Relaxed structures from a DFT study of these cases:
- tetrakis(dimethylamido)zirconium adsorbed on a full inhibitor layer of acetylacetone (enol) (bound by Hacac → C5H7O2* + ½ H2; 3.4 per nm²) on bare TiN(100)
- the reaction [C5H7O2]* + Zr(NMe2)4 → NMe2* + [C5H7O2]Zr(NMe2)3* (Zr(NMe2)4 = tetrakis(dimethylamido)zirconium) at a full inhibitor layer of acetylacetone (enol) (bound by Hacac → C5H7O2* + ½ H2; 3.4 per nm²) on bare TiN(100)
- tetrakis(dimethylamido)zirconium adsorbed on a full inhibitor layer of acetylacetone (enol) (bound by Hacac → C5H7O2* + ½ H2; 3.4 per nm²), less one molecule per cell, on bare TiN(100)
- the reaction [C5H7O2]* + Zr(NMe2)4 → NMe2* + [C5H7O2]Zr(NMe2)3* (Zr(NMe2)4 = tetrakis(dimethylamido)zirconium) at a full inhibitor layer of acetylacetone (enol) (bound by Hacac → C5H7O2* + ½ H2; 3.4 per nm²), less one molecule per cell, on bare TiN(100)

They can include metastable forms and reference structures, such as a clean host or a free molecule. Learned potentials proposed many of the starting structures, and made any amorphous part.

A slab (C33H59N84O10Ti80Zr), relaxed in r2SCAN+rVV10 with the first 80 atoms held:
267
Lattice="13.3585 0 0 0 13.3585 0 0 0 30" pbc="T T F"
N 0 0 6
N 6.679 0 6
Ti 4.676 0.668 6
Ti 11.355 0.668 6
N 2.672 1.336 6
N 9.351 1.336 6
Ti 0.668 2.004 6
Ti 7.347 2.004 6
N 5.343 2.672 6
N 12.023 2.672 6
Ti 3.34 3.34 6
Ti 10.019 3.34 6
N 1.336 4.008 6
N 8.015 4.008 6
Ti 6.011 4.676 6
Ti 12.691 4.676 6
N 4.008 5.343 6
N 10.687 5.343 6
Ti 2.004 6.011 6
Ti 8.683 6.011 6
N 0 6.679 6
N 6.679 6.679 6
Ti 4.676 7.347 6
Ti 11.355 7.347 6
N 2.672 8.015 6
N 9.351 8.015 6
Ti 0.668 8.683 6
Ti 7.347 8.683 6
N 5.343 9.351 6
N 12.023 9.351 6
Ti 3.34 10.019 6
Ti 10.019 10.019 6
N 1.336 10.687 6
N 8.015 10.687 6
Ti 6.011 11.355 6
Ti 12.691 11.355 6
N 4.008 12.023 6
N 10.687 12.023 6
Ti 2.004 12.691 6
Ti 8.683 12.691 6
Ti 0 0 8.112
Ti 6.679 0 8.112
N 4.676 0.668 8.112
N 11.355 0.668 8.112
Ti 2.672 1.336 8.112
Ti 9.351 1.336 8.112
N 0.668 2.004 8.112
N 7.347 2.004 8.112
Ti 5.343 2.672 8.112
Ti 12.023 2.672 8.112
N 3.34 3.34 8.112
N 10.019 3.34 8.112
Ti 1.336 4.008 8.112
Ti 8.015 4.008 8.112
N 6.011 4.676 8.112
N 12.691 4.676 8.112
Ti 4.008 5.343 8.112
Ti 10.687 5.343 8.112
N 2.004 6.011 8.112
N 8.683 6.011 8.112
Ti 0 6.679 8.112
Ti 6.679 6.679 8.112
N 4.676 7.347 8.112
N 11.355 7.347 8.112
Ti 2.672 8.015 8.112
Ti 9.351 8.015 8.112
N 0.668 8.683 8.112
N 7.347 8.683 8.112
Ti 5.343 9.351 8.112
Ti 12.023 9.351 8.112
N 3.34 10.019 8.112
N 10.019 10.019 8.112
Ti 1.336 10.687 8.112
Ti 8.015 10.687 8.112
N 6.011 11.355 8.112
N 12.691 11.355 8.112
Ti 4.008 12.023 8.112
Ti 10.687 12.023 8.112
N 2.004 12.691 8.112
N 8.683 12.691 8.112
N 0 0.001 10.246
N 6.678 0.006 10.238
Ti 4.644 0.662 10.213
Ti 11.323 0.651 10.223
Ti 0.695 2.006 10.229
Ti 7.376 2.015 10.231
N 5.344 2.676 10.237
N 12.022 2.669 10.239
Ti 3.308 3.34 10.229
Ti 9.989 3.336 10.231
Ti 6.047 4.693 10.222
Ti 12.723 4.682 10.221
N 4.007 5.342 10.242
N 10.688 5.34 10.245
Ti 1.975 6.019 10.228
Ti 8.657 6.001 10.225
Ti 11.375 7.343 10.231
Ti 4.67 7.352 10.232
N 9.358 8.014 10.238
Ti 0.687 8.673 10.23
Ti 7.345 8.655 10.21
N 5.337 9.352 10.237
N 12.029 9.35 10.239
Ti 3.314 10.029 10.228
Ti 10.025 10.044 10.21
N 8.008 10.688 10.234
Ti 12.697 11.35 10.238
Ti 5.989 11.359 10.22
Ti 2.026 12.678 10.23
Ti 8.709 12.704 10.214
N 2.671 1.333 10.26
N 9.353 1.339 10.26
N 1.335 4.009 10.266
N 8.015 4.008 10.271
N 6.672 6.681 10.257
N 13.356 6.683 10.263
N 2.675 8.014 10.263
N 1.331 10.686 10.273
N 4.009 12.018 10.258
N 10.696 12.021 10.259
Ti 5.352 2.672 12.206
Ti 12.025 2.667 12.209
Ti 4.008 5.352 12.218
Ti 10.686 5.351 12.224
Ti 9.349 8.022 12.227
Ti 5.346 9.351 12.221
Ti 12.019 9.357 12.227
Ti 8.015 10.686 12.207
Ti -0.001 13.343 12.227
Ti 6.682 13.355 12.216
N 4.702 0.675 12.3
N 11.378 0.671 12.323
N 3.357 3.346 12.338
N 10.035 3.35 12.345
N 5.987 4.674 12.331
N 12.665 4.666 12.325
N 2.019 6.002 12.303
N 8.703 6.023 12.331
N 4.678 7.349 12.327
N 0.655 8.69 12.306
N 7.352 8.708 12.335
N 3.356 10.015 12.306
N 10.007 10.008 12.33
N 6.036 11.351 12.346
N 1.99 12.693 12.319
N 8.658 12.68 12.321
Ti 2.665 1.343 12.38
Ti 9.339 1.342 12.388
N 0.652 1.987 12.353
N 7.328 1.992 12.359
Ti 1.334 4.009 12.424
Ti 8.013 4.022 12.434
Ti 0 6.675 12.415
Ti 6.687 6.685 12.403
N 11.334 7.357 12.358
Ti 2.669 8.016 12.416
Ti 1.337 10.677 12.442
N 12.691 11.355 12.353
Ti 4.001 12.029 12.385
Ti 10.662 12.025 12.4
O 2.936 1.228 14.388
O 9.569 1.21 14.384
O 1.211 4.039 14.401
O 7.867 4.091 14.427
O 0.022 6.659 14.373
O 6.711 6.746 14.379
O 2.692 8.002 14.367
O 1.456 10.622 14.418
O 10.631 11.945 14.413
O 4.133 12.011 14.388
H 8.697 8.302 14.81
H 10.417 8.786 14.806
H 11.738 3.132 14.929
H 5.075 3.282 14.911
C 10.496 1.411 15.226
C 3.911 1.493 15.154
H 3.353 3.566 15.181
H 10.051 3.509 15.263
C 4.797 12.524 15.339
C 9.506 8.738 15.429
H 6.408 11.136 15.41
C 10.866 2.838 15.53
C 4.193 2.938 15.47
C 11.168 12.383 15.477
C 0.724 4.039 15.577
C 7.358 4.113 15.594
C 13.296 6.419 15.612
C 6.568 6.493 15.612
H 10.828 6.501 15.574
C 2.811 8.25 15.604
H 9.225 9.775 15.637
C 1.997 10.628 15.569
C 4.756 0.516 15.705
H 0.545 1.915 15.69
H 12.597 10.83 15.74
H 1.882 12.754 15.673
H 7.436 1.985 15.775
H 9.131 6.095 15.84
C 11.193 0.372 15.864
H 3.965 6.493 16.009
H 12.282 8.26 15.99
H 5.571 8.35 15.997
C 5.682 11.582 16.1
C 0.156 5.157 16.193
C 6.742 5.224 16.183
C 2.593 9.511 16.177
C 0.822 2.746 16.343
C 10 6.585 16.293
C 11.833 11.344 16.331
C 7.518 2.862 16.419
C 1.9 11.906 16.358
H 5.451 0.84 16.469
H 4.446 3.08 16.522
H 2.298 6.413 16.538
C 3.166 7.076 16.472
C 12.962 7.577 16.5
C 6.277 7.678 16.49
H 5.07 10.761 16.484
H 11.167 2.975 16.57
N 9.723 7.969 16.633
H 7.22 8.214 16.634
H 11.088 10.599 16.621
H 11.821 0.635 16.707
H 1.855 2.566 16.65
H 0.516 8.14 16.72
H 8.517 2.838 16.863
H 0.983 11.913 16.949
H 6.205 12.072 16.917
H 2.737 12.015 17.048
H 0.192 2.749 17.232
H 6.79 2.816 17.229
H 6.467 5.121 17.225
H 13.257 5.058 17.241
H 10.288 6.007 17.18
H 2.856 9.62 17.223
H 8.639 11.777 17.245
H 12.273 11.762 17.234
H 12.514 7.254 17.438
H 3.457 7.373 17.479
H 5.905 7.395 17.473
H 7.817 10.254 17.62
C 8.365 11.098 18.068
Zr 9.713 8.608 18.625
H 7.649 11.626 18.717
H 10.542 12.479 18.733
H 8.563 5.811 18.84
H 12.427 9.574 18.785
N 9.519 10.635 18.806
H 6.858 6.09 19.203
H 0.093 8.226 19.273
C 7.883 6.304 19.543
C 10.225 11.712 19.455
N 8.138 7.723 19.611
C 12.558 8.803 19.556
N 11.378 7.97 19.662
H 6.137 8.266 20.029
H 11.112 11.337 19.968
H 9.591 12.213 20.201
H 12.373 6.217 20.296
C 7.157 8.403 20.425
H 8.003 5.819 20.525
H 12.784 9.315 20.504
H 7.363 9.475 20.463
C 11.555 6.889 20.599
H 10.641 6.296 20.675
H 7.152 8.026 21.459
H 11.799 7.256 21.608

A slab (C33H59N84O10Ti80Zr), relaxed in r2SCAN+rVV10 with the first 80 atoms held:
267
Lattice="13.3585 0 0 0 13.3585 0 0 0 30" pbc="T T F"
N 0 0 6
N 6.679 0 6
Ti 4.676 0.668 6
Ti 11.355 0.668 6
N 2.672 1.336 6
N 9.351 1.336 6
Ti 0.668 2.004 6
Ti 7.347 2.004 6
N 5.343 2.672 6
N 12.023 2.672 6
Ti 3.34 3.34 6
Ti 10.019 3.34 6
N 1.336 4.008 6
N 8.015 4.008 6
Ti 6.011 4.676 6
Ti 12.691 4.676 6
N 4.008 5.343 6
N 10.687 5.343 6
Ti 2.004 6.011 6
Ti 8.683 6.011 6
N 0 6.679 6
N 6.679 6.679 6
Ti 4.676 7.347 6
Ti 11.355 7.347 6
N 2.672 8.015 6
N 9.351 8.015 6
Ti 0.668 8.683 6
Ti 7.347 8.683 6
N 5.343 9.351 6
N 12.023 9.351 6
Ti 3.34 10.019 6
Ti 10.019 10.019 6
N 1.336 10.687 6
N 8.015 10.687 6
Ti 6.011 11.355 6
Ti 12.691 11.355 6
N 4.008 12.023 6
N 10.687 12.023 6
Ti 2.004 12.691 6
Ti 8.683 12.691 6
Ti 0 0 8.112
Ti 6.679 0 8.112
N 4.676 0.668 8.112
N 11.355 0.668 8.112
Ti 2.672 1.336 8.112
Ti 9.351 1.336 8.112
N 0.668 2.004 8.112
N 7.347 2.004 8.112
Ti 5.343 2.672 8.112
Ti 12.023 2.672 8.112
N 3.34 3.34 8.112
N 10.019 3.34 8.112
Ti 1.336 4.008 8.112
Ti 8.015 4.008 8.112
N 6.011 4.676 8.112
N 12.691 4.676 8.112
Ti 4.008 5.343 8.112
Ti 10.687 5.343 8.112
N 2.004 6.011 8.112
N 8.683 6.011 8.112
Ti 0 6.679 8.112
Ti 6.679 6.679 8.112
N 4.676 7.347 8.112
N 11.355 7.347 8.112
Ti 2.672 8.015 8.112
Ti 9.351 8.015 8.112
N 0.668 8.683 8.112
N 7.347 8.683 8.112
Ti 5.343 9.351 8.112
Ti 12.023 9.351 8.112
N 3.34 10.019 8.112
N 10.019 10.019 8.112
Ti 1.336 10.687 8.112
Ti 8.015 10.687 8.112
N 6.011 11.355 8.112
N 12.691 11.355 8.112
Ti 4.008 12.023 8.112
Ti 10.687 12.023 8.112
N 2.004 12.691 8.112
N 8.683 12.691 8.112
N 0.002 0.002 10.243
N 6.679 0.005 10.243
Ti 4.644 0.66 10.216
Ti 11.321 0.651 10.221
Ti 0.698 2.008 10.232
Ti 7.378 2.012 10.234
N 5.345 2.674 10.237
N 12.024 2.669 10.239
Ti 3.31 3.338 10.226
Ti 9.99 3.334 10.233
Ti 6.047 4.69 10.224
Ti 12.724 4.682 10.223
N 4.007 5.343 10.242
N 10.689 5.339 10.243
Ti 1.976 6.022 10.233
Ti 8.658 5.997 10.221
Ti 11.376 7.342 10.228
Ti 4.665 7.353 10.23
N 9.357 8.013 10.237
Ti 0.691 8.67 10.229
Ti 7.343 8.659 10.212
N 12.027 9.35 10.238
N 5.336 9.352 10.237
Ti 3.315 10.029 10.229
Ti 10.018 10.046 10.211
N 8.006 10.688 10.233
Ti 5.99 11.36 10.23
Ti 12.696 11.35 10.23
Ti 2.033 12.68 10.23
Ti 8.709 12.697 10.22
N 2.672 1.333 10.261
N 9.353 1.336 10.261
N 1.336 4.01 10.268
N 8.015 4.005 10.27
N 6.67 6.681 10.254
N 13.356 6.683 10.264
N 2.674 8.016 10.269
N 1.331 10.687 10.264
N 4.01 12.018 10.262
N 10.696 12.02 10.255
Ti 5.353 2.674 12.208
Ti 12.026 2.668 12.212
Ti 4.009 5.357 12.217
Ti 10.687 5.35 12.221
Ti 9.347 8.021 12.219
Ti 5.342 9.348 12.221
Ti 12.018 9.353 12.223
Ti 8.01 10.683 12.229
Ti 0.004 13.349 12.223
Ti 6.682 13.354 12.223
N 4.704 0.671 12.304
N 11.382 0.668 12.319
N 3.357 3.349 12.329
N 10.037 3.345 12.347
N 5.988 4.67 12.327
N 12.667 4.666 12.326
N 2.019 6.008 12.315
N 8.703 6.022 12.323
N 4.672 7.35 12.331
N 0.651 8.69 12.305
N 7.349 8.7 12.331
N 3.352 10.019 12.303
N 10.01 10.002 12.323
N 6.028 11.351 12.348
N 12.689 11.357 12.328
N 1.991 12.699 12.314
N 8.663 12.679 12.32
Ti 2.669 1.341 12.391
Ti 9.344 1.333 12.396
N 0.654 1.99 12.362
N 7.331 1.99 12.364
Ti 1.338 4.011 12.421
Ti 8.016 4.016 12.433
Ti 0.002 6.676 12.414
Ti 6.687 6.682 12.398
N 11.33 7.357 12.359
Ti 2.665 8.024 12.442
Ti 1.329 10.686 12.422
Ti 4.01 12.029 12.407
Ti 10.677 12.02 12.395
O 9.604 1.126 14.386
O 2.973 1.223 14.369
O 1.244 4.058 14.413
O 7.907 4.091 14.429
O 6.697 6.689 14.353
O 13.323 6.651 14.383
O 2.641 8.082 14.402
O 1.363 10.678 14.363
O 4.126 11.936 14.439
O 10.703 11.856 14.408
H 8.554 11.1 14.534
H 6.982 10.23 14.745
H 5.178 3.199 14.779
H 11.849 2.988 14.866
H 8.442 8.244 14.917
H 9.972 9.157 14.985
C 3.954 1.463 15.146
H 3.488 3.558 15.145
C 10.553 1.318 15.21
H 10.174 3.431 15.195
C 7.807 10.745 15.266
C 4.318 2.902 15.399
C 10.966 2.738 15.473
C 11.156 12.28 15.517
C 4.573 12.433 15.514
C 0.706 4.018 15.564
C 7.469 4.142 15.621
C 13.065 6.322 15.577
C 6.539 6.469 15.592
C 9.124 8.791 15.589
C 1.673 10.646 15.594
H 0.723 1.888 15.713
C 2.528 8.281 15.651
H 7.39 11.651 15.713
C 4.679 0.455 15.786
H 7.418 2.021 15.819
H 5.188 8.093 15.817
C 11.22 0.277 15.872
H 11.615 7.844 15.932
H 12.415 10.61 15.961
H 2.249 12.645 16.038
C 13.338 5.067 16.141
H 3.527 6.43 16.069
H 0.53 12.386 16.07
C 6.867 5.26 16.217
C 2.15 9.499 16.243
N 8.447 9.895 16.246
H 5.248 10.508 16.216
H 9.508 8.076 16.318
C 1.481 11.932 16.348
C 0.908 2.752 16.355
C 7.629 2.892 16.443
H 4.642 3.062 16.429
C 12.474 7.401 16.437
C 5.984 7.609 16.387
H 11.279 2.892 16.507
C 2.816 7.105 16.547
H 6.763 8.365 16.541
C 11.652 11.218 16.455
H 5.303 0.745 16.623
H 13.214 8.199 16.558
C 4.953 11.478 16.61
H 11.818 0.537 16.739
H 1.95 2.677 16.678
H 1.896 6.537 16.709
H 10.815 10.55 16.678
H 8.664 2.793 16.78
H 8.377 13.317 16.945
H 0.269 2.712 17.236
H 13.002 4.916 17.16
H 4.078 11.32 17.247
H 5.738 11.889 17.246
H 6.985 2.894 17.322
H 6.606 5.169 17.265
H 2.239 9.553 17.322
H 12.18 7.037 17.42
H 5.603 7.297 17.356
H 12.047 11.623 17.386
H 1.528 11.799 17.429
H 3.194 7.418 17.52
C 8.541 0.121 18.012
H 9.392 0.811 18.102
Zr 8.454 10.268 18.296
H 7.658 0.636 18.427
H 8.628 7.397 18.396
H 10.326 6.977 18.567
N 8.79 12.235 18.692
C 9.517 7.57 19.018
N 9.847 8.977 19.073
H 6.712 7.834 19.345
H 5.083 8.524 19.346
H 11.926 8.734 19.341
N 6.658 9.941 19.326
H 4.81 10.953 19.555
H 6.244 11.988 19.605
C 6.111 8.664 19.721
C 11.064 9.235 19.806
H 11.279 10.306 19.824
C 5.858 11.007 19.891
H 9.308 7.149 20.013
C 9.081 12.413 20.1
H 10.041 12.923 20.262
H 9.142 11.441 20.613
H 8.299 12.994 20.612
H 6.065 8.567 20.818
H 11.003 8.885 20.847
H 5.84 10.959 20.992

A slab (C33H59N84O10Ti80Zr), relaxed in r2SCAN+rVV10 with the first 80 atoms held:
267
Lattice="13.3585 0 0 0 13.3585 0 0 0 30" pbc="T T F"
N 0 0 6
N 6.679 0 6
Ti 4.676 0.668 6
Ti 11.355 0.668 6
N 2.672 1.336 6
N 9.351 1.336 6
Ti 0.668 2.004 6
Ti 7.347 2.004 6
N 5.343 2.672 6
N 12.023 2.672 6
Ti 3.34 3.34 6
Ti 10.019 3.34 6
N 1.336 4.008 6
N 8.015 4.008 6
Ti 6.011 4.676 6
Ti 12.691 4.676 6
N 4.008 5.343 6
N 10.687 5.343 6
Ti 2.004 6.011 6
Ti 8.683 6.011 6
N 0 6.679 6
N 6.679 6.679 6
Ti 4.676 7.347 6
Ti 11.355 7.347 6
N 2.672 8.015 6
N 9.351 8.015 6
Ti 0.668 8.683 6
Ti 7.347 8.683 6
N 5.343 9.351 6
N 12.023 9.351 6
Ti 3.34 10.019 6
Ti 10.019 10.019 6
N 1.336 10.687 6
N 8.015 10.687 6
Ti 6.011 11.355 6
Ti 12.691 11.355 6
N 4.008 12.023 6
N 10.687 12.023 6
Ti 2.004 12.691 6
Ti 8.683 12.691 6
Ti 0 0 8.112
Ti 6.679 0 8.112
N 4.676 0.668 8.112
N 11.355 0.668 8.112
Ti 2.672 1.336 8.112
Ti 9.351 1.336 8.112
N 0.668 2.004 8.112
N 7.347 2.004 8.112
Ti 5.343 2.672 8.112
Ti 12.023 2.672 8.112
N 3.34 3.34 8.112
N 10.019 3.34 8.112
Ti 1.336 4.008 8.112
Ti 8.015 4.008 8.112
N 6.011 4.676 8.112
N 12.691 4.676 8.112
Ti 4.008 5.343 8.112
Ti 10.687 5.343 8.112
N 2.004 6.011 8.112
N 8.683 6.011 8.112
Ti 0 6.679 8.112
Ti 6.679 6.679 8.112
N 4.676 7.347 8.112
N 11.355 7.347 8.112
Ti 2.672 8.015 8.112
Ti 9.351 8.015 8.112
N 0.668 8.683 8.112
N 7.347 8.683 8.112
Ti 5.343 9.351 8.112
Ti 12.023 9.351 8.112
N 3.34 10.019 8.112
N 10.019 10.019 8.112
Ti 1.336 10.687 8.112
Ti 8.015 10.687 8.112
N 6.011 11.355 8.112
N 12.691 11.355 8.112
Ti 4.008 12.023 8.112
Ti 10.687 12.023 8.112
N 2.004 12.691 8.112
N 8.683 12.691 8.112
N 0.002 0.004 10.239
N 6.678 0.001 10.236
Ti 11.318 0.645 10.227
Ti 4.642 0.66 10.226
Ti 0.701 2.013 10.225
Ti 7.367 1.997 10.22
N 5.346 2.68 10.246
N 12.03 2.667 10.236
Ti 3.319 3.333 10.243
Ti 10.03 3.362 10.224
N 8.015 4.006 10.236
Ti 6.027 4.732 10.22
Ti 12.704 4.695 10.23
N 4.002 5.343 10.236
N 10.686 5.339 10.247
Ti 1.991 6.017 10.244
Ti 8.67 6.012 10.24
N 6.676 6.679 10.241
Ti 4.68 7.349 10.227
Ti 11.364 7.299 10.229
N 9.358 8.017 10.239
Ti 7.329 8.626 10.212
Ti 0.681 8.67 10.229
N 12.023 9.34 10.241
N 5.339 9.352 10.237
Ti 3.32 10.026 10.237
Ti 10.024 10.045 10.233
N 8.011 10.679 10.244
Ti 6 11.354 10.226
Ti 12.697 11.352 10.221
Ti 2.029 12.686 10.23
Ti 8.711 12.702 10.221
N 2.673 1.335 10.27
N 9.352 1.346 10.261
N 1.337 4.012 10.266
N 0.003 6.681 10.272
N 2.672 8.017 10.271
N 1.334 10.685 10.262
N 4.012 12.018 10.265
N 10.693 12.018 10.264
Ti 6.68 0.004 12.211
Ti 5.335 2.67 12.23
Ti 12.024 2.662 12.21
Ti 8.01 4.022 12.221
Ti 4.037 5.362 12.247
Ti 9.336 7.992 12.223
Ti 5.349 9.34 12.243
Ti 12.018 9.361 12.221
Ti 8.036 10.696 12.22
Ti 0 13.347 12.214
N 4.699 0.68 12.337
N 11.376 0.682 12.329
N 0.658 1.989 12.325
N 7.328 2.016 12.338
N 10.027 3.347 12.33
N 6.036 4.677 12.321
N 12.689 4.661 12.292
N 2.024 6.008 12.317
N 8.67 6.017 12.305
N 11.341 7.347 12.331
N 4.658 7.352 12.254
N 0.648 8.687 12.301
N 7.346 8.677 12.325
N 3.35 10.016 12.32
N 6.041 11.342 12.34
N 12.687 11.356 12.316
N 1.994 12.693 12.312
N 8.665 12.673 12.328
Ti 2.676 1.321 12.428
Ti 9.341 1.326 12.407
N 3.362 3.349 12.366
Ti 1.358 3.996 12.407
Ti 0.014 6.669 12.438
Ti 2.642 8.034 12.436
N 10.012 9.996 12.368
Ti 1.338 10.694 12.414
Ti 4.013 12.018 12.406
Ti 10.694 12.036 12.431
Ti 10.697 5.328 12.54
Ti 6.645 6.721 12.818
O 9.264 1.219 14.359
O 1.107 4.11 14.367
O 0.034 6.755 14.437
O 2.586 8.049 14.417
H 4.602 9.065 14.423
O 1.347 10.7 14.358
O 4.141 12.112 14.379
O 10.781 12.113 14.428
O 2.63 1.272 14.485
N 10.476 5.367 14.451
H 4.021 6.152 14.487
H 5.508 3.027 14.696
O 7.247 7.017 14.747
C 5.883 7.316 14.66
H 11.018 7.377 14.742
H 12.028 2.579 14.797
H 9.98 3.359 14.788
C 5.062 6.125 14.816
H 9.283 7.061 14.795
H 8.441 9.125 14.793
H 6.337 9.388 14.771
H 3.876 3.73 14.874
C 5.492 8.729 14.976
H 0.254 1.833 15.114
C 10.269 6.657 15.061
H 6.672 11.82 15.09
C 9.827 4.341 15.226
C 4.867 3.677 15.324
C 0.205 3.977 15.261
H 8.736 4.516 15.29
C 12.933 2.624 15.428
C 4.736 12.664 15.363
C 5.51 5.003 15.478
C 8.994 0.865 15.553
C 3.146 1.222 15.639
C 13.165 6.386 15.631
C 1.634 10.642 15.591
H 6.942 1.361 15.716
C 2.477 8.274 15.665
C 8.84 9.484 15.745
H 9.938 9.484 15.657
C 10.609 12.316 15.666
H 8.537 10.536 15.874
C 5.954 11.973 15.903
H 0.715 12.549 15.884
C 4.268 0.448 16.003
C 13.14 5.046 16.048
H 5.211 8.881 16.025
H 8.006 2.685 16.135
H 12.481 8.358 16.123
H 12.082 10.811 16.082
C 7.879 1.605 16.229
H 2.46 6.198 16.2
H 10.303 6.588 16.156
C 2.124 9.504 16.234
C 9.682 13.215 16.224
H 4.825 3.172 16.289
H 10.196 4.331 16.264
O 6.564 5.016 16.258
H 5.682 10.982 16.27
H 12.572 2.461 16.445
H 2.207 3.01 16.392
C 1.405 11.883 16.402
H 2.359 12.403 16.517
C 2.802 7.15 16.61
C 12.825 7.459 16.632
C 11.449 11.513 16.624
C 2.49 2.017 16.738
H 6.435 12.534 16.701
H 3.885 7.078 16.753
N 8.372 8.651 16.819
H 4.734 0.693 16.95
H 1.577 1.498 17.042
H 12.612 4.827 16.969
Zr 7.485 6.772 16.986
H 0.35 7.722 17.211
H 12.078 12.182 17.215
H 7.78 1.34 17.281
H 12.068 7.112 17.332
H 2.19 9.562 17.314
H 10.814 10.969 17.325
H 9.507 13.124 17.29
H 1.032 11.652 17.4
H 3.132 2.098 17.613
H 2.35 7.31 17.588
C 8.689 9.217 18.115
H 5.941 9.361 18.085
H 7.526 3.972 18.196
N 8.745 5.685 18.24
N 5.881 7.268 18.215
H 8.253 10.221 18.242
H 9.255 3.634 18.35
H 9.775 9.309 18.279
H 10.827 5.47 18.534
H 10.23 7.14 18.542
H 4.365 8.704 18.559
C 8.451 4.328 18.65
H 5.59 5.238 18.679
C 5.455 8.573 18.663
C 9.984 6.118 18.835
H 8.297 8.589 18.925
C 5.295 6.227 19.036
H 4.194 6.268 19.018
H 8.354 4.249 19.745
H 5.693 8.741 19.727
H 9.944 6.088 19.936
H 5.605 6.314 20.09
